Relaxed crystal structures

V16Mo16O87Se (Cm), relaxed in r2SCAN+rVV10:
{"group": "Cm", "cell": {"a": 18.326, "b": 10.818, "c": 18.179, "beta": 112.39}, "sites": [["V", "2a", 0, 0, 0], ["V", "2a", 0.0039, 0, 0.5128], ["V", "2a", 0.1412, 0, 0.889], ["V", "2a", 0.1492, 0, 0.3977], ["V", "2a", 0.5052, 0, 0.0152], ["V", "2a", 0.5039, 0, 0.5143], ["V", "2a", 0.6357, 0, 0.8877], ["V", "2a", 0.6475, 0, 0.3964], ["V", "4b", 0.2628, 0.2498, 0.9825], ["V", "4b", 0.2739, 0.251, 0.4827], ["V", "4b", 0.4033, 0.2429, 0.896], ["V", "4b", 0.4107, 0.2497, 0.3902], ["Mo", "2a", 0.2669, 0, 0.7765], ["Mo", "2a", 0.3413, 0, 0.1309], ["Mo", "2a", 0.2684, 0, 0.2808], ["Mo", "2a", 0.34, 0, 0.6295], ["Mo", "2a", 0.7666, 0, 0.7804], ["Mo", "2a", 0.8673, 0, 0.1116], ["Mo", "2a", 0.7705, 0, 0.2826], ["Mo", "2a", 0.8375, 0, 0.6311], ["Mo", "4b", 0.0115, 0.2481, 0.7773], ["Mo", "4b", 0.0205, 0.2496, 0.2814], ["Mo", "4b", 0.1349, 0.2478, 0.0991], ["Mo", "4b", 0.1332, 0.2495, 0.5982], ["O", "2a", 0.1126, 0, 0.9617], ["O", "2a", 0.12, 0, 0.4698], ["O", "2a", 0.1758, 0, 0.7829], ["O", "2a", 0.2601, 0, 0.6708], ["O", "2a", 0.2641, 0, 0.1755], ["O", "2a", 0.1771, 0, 0.2872], ["O", "2a", 0.4336, 0, 0.0421], ["O", "2a", 0.433, 0, 0.2055], ["O", "2a", 0.4286, 0, 0.7084], ["O", "2a", 0.4337, 0, 0.5439], ["O", "2a", 0.6114, 0, 0.9632], ["O", "2a", 0.6174, 0, 0.4679], ["O", "2a", 0.6755, 0, 0.7881], ["O", "2a", 0.7591, 0, 0.6737], ["O", "2a", 0.6795, 0, 0.289], ["O", "2a", 0.9332, 0, 0.2077], ["O", "2a", 0.9354, 0, 0.0428], ["O", "2a", 0.9275, 0, 0.7079], ["O", "2a", 0.9324, 0, 0.54], ["O", "4b", 0.0078, 0.2448, 0.1841], ["O", "4b", -0.0052, 0.25, 0.6793], ["O", "4b", -0.0732, 0.2535, 0.2955], ["O", "4b", 0.0683, 0.3796, 0.0788], ["O", "4b", 0.075, 0.1147, 0.0739], ["O", "4b", 0.0704, 0.118, 0.8254], ["O", "4b", 0.0703, 0.3797, 0.8285], ["O", "4b", 0.0716, 0.3848, 0.5815], ["O", "4b", 0.0702, 0.1155, 0.5804], ["O", "4b", 0.0736, 0.1188, 0.3323], ["O", "4b", 0.0752, 0.3814, 0.3299], ["O", "4b", 0.1902, 0.2484, 0.0362], ["O", "4b", 0.1927, 0.233, 0.1973], ["O", "4b", 0.199, 0.2477, 0.6947], ["O", "4b", 0.2177, 0.1257, 0.9236], ["O", "4b", 0.219, 0.3741, 0.928], ["O", "4b", 0.2223, 0.1252, 0.427], ["O", "4b", 0.2221, 0.3755, 0.4273], ["O", "4b", 0.1835, 0.2495, 0.5341], ["O", "4b", 0.3324, 0.3529, 0.0715], ["O", "4b", 0.3219, 0.1324, 0.0722], ["O", "4b", 0.3201, 0.128, 0.8267], ["O", "4b", 0.3193, 0.3722, 0.8298], ["O", "4b", 0.355, 0.2438, 0.9586], ["O", "4b", 0.3551, 0.2516, 0.4607], ["O", "4b", 0.3227, 0.1373, 0.5749], ["O", "4b", 0.3213, 0.3639, 0.5753], ["O", "4b", 0.3218, 0.1278, 0.3308], ["O", "4b", 0.3236, 0.3686, 0.3281], ["O", "4b", 0.4214, 0.2518, 0.7926], ["O", "4b", 0.4681, 0.1256, 0.9324], ["O", "4b", 0.4681, 0.3752, 0.9326], ["O", "4b", 0.469, 0.1271, 0.436], ["O", "4b", 0.4696, 0.372, 0.4342], ["Se", "2a", 0.7388, 0, 0.1414]]}

V14Mo14O76Te (P1), relaxed in r2SCAN+rVV10:
{"group": "P1", "cell": {"a": 11.21, "b": 11.42, "c": 11.473, "alpha": 77.71, "beta": 77.38, "gamma": 77.55}, "sites": [["V", "1a", 0, 0, 0], ["V", "1a", 0.0017, 0.9621, 0.3136], ["V", "1a", 0.1923, 0.5147, 0.599], ["V", "1a", 0.196, 0.6249, 0.2883], ["V", "1a", 0.292, 0.2055, 0.6259], ["V", "1a", 0.3144, 0.0037, 0.9558], ["V", "1a", 0.4529, 0.7194, 0.8928], ["V", "1a", 0.5116, 0.614, 0.2], ["V", "1a", 0.6094, 0.2089, 0.5193], ["V", "1a", 0.6216, 0.303, 0.2053], ["V", "1a", 0.7037, 0.9118, 0.4354], ["V", "1a", 0.7605, 0.7611, 0.7377], ["V", "1a", 0.8854, 0.4482, 0.7081], ["V", "1a", 0.9555, 0.3264, 0.9922], ["Mo", "1a", 0.0578, 0.8237, 0.6218], ["Mo", "1a", 0.1171, 0.6871, 0.998], ["Mo", "1a", 0.2631, 0.2897, 0.3007], ["Mo", "1a", 0.2845, 0.3472, 0.8888], ["Mo", "1a", 0.3256, 0.8954, 0.2939], ["Mo", "1a", 0.3766, 0.8827, 0.5903], ["Mo", "1a", 0.5159, 0.5292, 0.5189], ["Mo", "1a", 0.5733, 0.4098, 0.8662], ["Mo", "1a", 0.6209, 0.0685, 0.8219], ["Mo", "1a", 0.6715, 0.0129, 0.1256], ["Mo", "1a", 0.82, 0.6319, 0.0539], ["Mo", "1a", 0.8612, 0.5942, 0.3875], ["Mo", "1a", 0.8944, 0.2999, 0.3189], ["Mo", "1a", 0.9807, 0.142, 0.6858], ["O", "1a", 0.0169, 0.3104, 0.1486], ["O", "1a", 0.0261, 0.9527, 0.1632], ["O", "1a", 0.0279, 0.2644, 0.3797], ["O", "1a", 0.0348, 0.4647, 0.6683], ["O", "1a", 0.0376, 0.8552, 0.4694], ["O", "1a", 0.0497, 0.8551, 0.9632], ["O", "1a", 0.0561, 0.6035, 0.9265], ["O", "1a", 0.0986, 0.3301, 0.918], ["O", "1a", 0.1252, 0.6696, 0.654], ["O", "1a", 0.1362, 0.167, 0.6431], ["O", "1a", 0.1518, 0.6165, 0.1461], ["O", "1a", 0.161, 0.9906, 0.315], ["O", "1a", 0.1631, 0.0419, 0.9377], ["O", "1a", 0.1644, 0.8996, 0.6556], ["O", "1a", 0.1726, 0.5771, 0.4596], ["O", "1a", 0.1749, 0.4305, 0.3222], ["O", "1a", 0.1984, 0.7704, 0.2786], ["O", "1a", 0.2466, 0.4565, 0.7648], ["O", "1a", 0.2574, 0.3587, 0.5709], ["O", "1a", 0.2609, 0.4275, 0.0021], ["O", "1a", 0.2681, 0.6899, 0.9198], ["O", "1a", 0.2847, 0.1887, 0.0067], ["O", "1a", 0.2915, 0.2168, 0.7656], ["O", "1a", 0.2928, 0.1924, 0.4341], ["O", "1a", 0.3085, 0.952, 0.1022], ["O", "1a", 0.3197, 0.8402, 0.4591], ["O", "1a", 0.3445, 0.0204, 0.6451], ["O", "1a", 0.3492, 0.575, 0.2578], ["O", "1a", 0.3526, 0.5598, 0.5706], ["O", "1a", 0.3692, 0.8733, 0.8937], ["O", "1a", 0.3955, 0.765, 0.7086], ["O", "1a", 0.4002, 0.0156, 0.2669], ["O", "1a", 0.4013, 0.3161, 0.2101], ["O", "1a", 0.4392, 0.773, 0.2401], ["O", "1a", 0.4575, 0.0671, 0.8708], ["O", "1a", 0.4633, 0.3151, 0.8481], ["O", "1a", 0.4648, 0.188, 0.5668], ["O", "1a", 0.4708, 0.6799, 0.0359], ["O", "1a", 0.4786, 0.5551, 0.8638], ["O", "1a", 0.5301, 0.8837, 0.5068], ["O", "1a", 0.5511, 0.5781, 0.3593], ["O", "1a", 0.5688, 0.4676, 0.1782], ["O", "1a", 0.5772, 0.2709, 0.3538], ["O", "1a", 0.5774, 0.3701, 0.5547], ["O", "1a", 0.5832, 0.6079, 0.5879], ["O", "1a", 0.589, 0.9391, 0.0661], ["O", "1a", 0.596, 0.7405, 0.8148], ["O", "1a", 0.6096, 0.1693, 0.1511], ["O", "1a", 0.6326, 0.3663, 0.9979], ["O", "1a", 0.6574, 0.943, 0.2839], ["O", "1a", 0.6602, 0.1562, 0.6748], ["O", "1a", 0.6732, 0.6608, 0.1475], ["O", "1a", 0.6788, 0.0503, 0.4696], ["O", "1a", 0.68, 0.1257, 0.9229], ["O", "1a", 0.6961, 0.4234, 0.7465], ["O", "1a", 0.6957, 0.9217, 0.806], ["O", "1a", 0.7351, 0.8215, 0.5976], ["O", "1a", 0.7409, 0.7163, 0.3901], ["O", "1a", 0.7749, 0.2919, 0.2025], ["O", "1a", 0.7802, 0.259, 0.4409], ["O", "1a", 0.7977, 0.7157, 0.9139], ["O", "1a", 0.8203, 0.6123, 0.7268], ["O", "1a", 0.8331, 0.9783, 0.0668], ["O", "1a", 0.855, 0.4705, 0.2996], ["O", "1a", 0.8547, 0.5126, 0.5354], ["O", "1a", 0.8573, 0.8966, 0.371], ["O", "1a", 0.8618, 0.4716, 0.0439], ["O", "1a", 0.8818, 0.3813, 0.8561], ["O", "1a", 0.8966, 0.2943, 0.6572], ["O", "1a", 0.9102, 0.8221, 0.7211], ["O", "1a", 0.9198, 0.6919, 0.1157], ["O", "1a", 0.9358, 0.1058, 0.3109], ["O", "1a", 0.9428, 0.1792, 0.0217], ["O", "1a", 0.95, 0.0523, 0.5972], ["O", "1a", 0.9552, 0.0699, 0.8406], ["O", "1a", 0.998, 0.6511, 0.3449], ["Te", "1a", 0.1624, 0.1719, 0.158]]}

V14Mo14O76Te (P1), relaxed in r2SCAN+rVV10:
{"group": "P1", "cell": {"a": 11.485, "b": 11.687, "c": 11.546, "alpha": 77.51, "beta": 74.42, "gamma": 75.92}, "sites": [["V", "1a", 0, 0, 0], ["V", "1a", 0.005, 0.9082, 0.3223], ["V", "1a", 0.1582, 0.5262, 0.577], ["V", "1a", 0.1379, 0.6092, 0.2643], ["V", "1a", 0.2709, 0.2175, 0.6221], ["V", "1a", 0.3063, 0.0046, 0.9602], ["V", "1a", 0.435, 0.736, 0.8789], ["V", "1a", 0.4562, 0.6257, 0.1807], ["V", "1a", 0.5657, 0.2134, 0.4983], ["V", "1a", 0.5666, 0.3182, 0.1865], ["V", "1a", 0.6919, 0.911, 0.4486], ["V", "1a", 0.7355, 0.7726, 0.7474], ["V", "1a", 0.8578, 0.4628, 0.7179], ["V", "1a", 0.8674, 0.3708, 1.0324], ["Mo", "1a", 0.0236, 0.83, 0.6386], ["Mo", "1a", 0.1335, 0.6581, 0.9688], ["Mo", "1a", 0.2627, 0.3039, 0.2048], ["Mo", "1a", 0.2265, 0.3669, 0.8761], ["Mo", "1a", 0.3163, 0.9164, 0.2895], ["Mo", "1a", 0.3678, 0.8897, 0.5883], ["Mo", "1a", 0.4627, 0.5245, 0.5021], ["Mo", "1a", 0.5237, 0.4189, 0.8656], ["Mo", "1a", 0.5736, 0.0849, 0.8165], ["Mo", "1a", 0.6771, 0.0074, 0.1365], ["Mo", "1a", 0.7646, 0.6658, 0.062], ["Mo", "1a", 0.8064, 0.5782, 0.4185], ["Mo", "1a", 0.8565, 0.3006, 0.3685], ["Mo", "1a", 0.9754, 0.1529, 0.6947], ["O", "1a", -0.0603, 0.3351, 0.1897], ["O", "1a", 0.0151, 0.9957, 0.1615], ["O", "1a", -0.0434, 0.3108, 0.4463], ["O", "1a", 0.0015, 0.4774, 0.6493], ["O", "1a", 0.0043, 0.8905, 0.4876], ["O", "1a", 0.0534, 0.8642, 0.9861], ["O", "1a", 0.0346, 0.6967, 0.8729], ["O", "1a", 0.0869, 0.3317, 0.9587], ["O", "1a", 0.0807, 0.6783, 0.6263], ["O", "1a", 0.1297, 0.1781, 0.6144], ["O", "1a", 0.0631, 0.6456, 0.1277], ["O", "1a", 0.1508, 0.9713, 0.3071], ["O", "1a", 0.1545, 0.0608, 0.9531], ["O", "1a", 0.127, 0.8938, 0.6765], ["O", "1a", 0.1574, 0.5649, 0.4311], ["O", "1a", 0.1817, 0.4494, 0.2333], ["O", "1a", 0.0676, 0.7734, 0.2941], ["O", "1a", 0.178, 0.4606, 0.755], ["O", "1a", 0.2342, 0.3628, 0.5651], ["O", "1a", 0.2134, 0.5047, -0.0504], ["O", "1a", 0.2622, 0.7267, 0.93], ["O", "1a", 0.2771, 0.2853, 0.0516], ["O", "1a", 0.2685, 0.2333, 0.7642], ["O", "1a", 0.1743, 0.207, 0.2996], ["O", "1a", 0.3042, 0.9453, 0.1026], ["O", "1a", 0.3035, 0.8725, 0.4621], ["O", "1a", 0.3221, 0.0255, 0.6446], ["O", "1a", 0.2785, 0.6379, 0.2064], ["O", "1a", 0.3072, 0.5719, 0.5818], ["O", "1a", 0.3738, 0.8981, 0.8698], ["O", "1a", 0.3735, 0.7693, 0.705], ["O", "1a", 0.3976, 0.0268, 0.254], ["O", "1a", 0.4081, 0.278, 0.2429], ["O", "1a", 0.4083, 0.7795, 0.2489], ["O", "1a", 0.4117, 0.104, 0.915], ["O", "1a", 0.4153, 0.3582, 0.8169], ["O", "1a", 0.42, 0.1945, 0.5081], ["O", "1a", 0.4625, 0.7101, 0.0177], ["O", "1a", 0.4522, 0.5705, 0.8731], ["O", "1a", 0.5236, 0.8849, 0.5122], ["O", "1a", 0.4539, 0.5599, 0.3489], ["O", "1a", 0.4918, 0.4853, 0.1552], ["O", "1a", 0.591, 0.2923, 0.3264], ["O", "1a", 0.5153, 0.3673, 0.5436], ["O", "1a", 0.56, 0.5991, 0.5308], ["O", "1a", 0.597, 0.9725, 0.0479], ["O", "1a", 0.5767, 0.7487, 0.7847], ["O", "1a", 0.6321, 0.1604, 0.15], ["O", "1a", 0.5349, 0.3438, 1.01], ["O", "1a", 0.6492, 0.9279, 0.287], ["O", "1a", 0.5593, 0.1517, 0.6663], ["O", "1a", 0.6235, 0.6389, 0.1624], ["O", "1a", 0.6506, 0.0553, 0.4583], ["O", "1a", 0.6656, 0.1602, 0.8525], ["O", "1a", 0.6697, 0.427, 0.7745], ["O", "1a", 0.6451, 0.9383, 0.8005], ["O", "1a", 0.7312, 0.8439, 0.586], ["O", "1a", 0.7319, 0.726, 0.4057], ["O", "1a", 0.7227, 0.3679, 0.1019], ["O", "1a", 0.7363, 0.2431, 0.4777], ["O", "1a", 0.7294, 0.7341, 0.9202], ["O", "1a", 0.8038, 0.6326, 0.731], ["O", "1a", 0.8389, 0.996, 0.0553], ["O", "1a", 0.7696, 0.467, 0.3431], ["O", "1a", 0.7969, 0.5128, 0.5714], ["O", "1a", 0.8496, 0.9116, 0.357], ["O", "1a", 0.877, 0.5267, 0.0478], ["O", "1a", 0.8649, 0.4081, 0.8825], ["O", "1a", 0.8816, 0.2948, 0.7019], ["O", "1a", 0.8724, 0.8405, 0.7375], ["O", "1a", 0.815, 0.7619, 0.1202], ["O", "1a", 0.9253, 0.1403, 0.3186], ["O", "1a", 0.9258, 0.2007, 0.0536], ["O", "1a", 0.9181, 0.075, 0.6221], ["O", "1a", 0.9768, 0.0757, 0.8467], ["O", "1a", 0.9615, 0.5791, 0.3555], ["Te", "1a", 0.0362, 0.168, 0.1615]]}
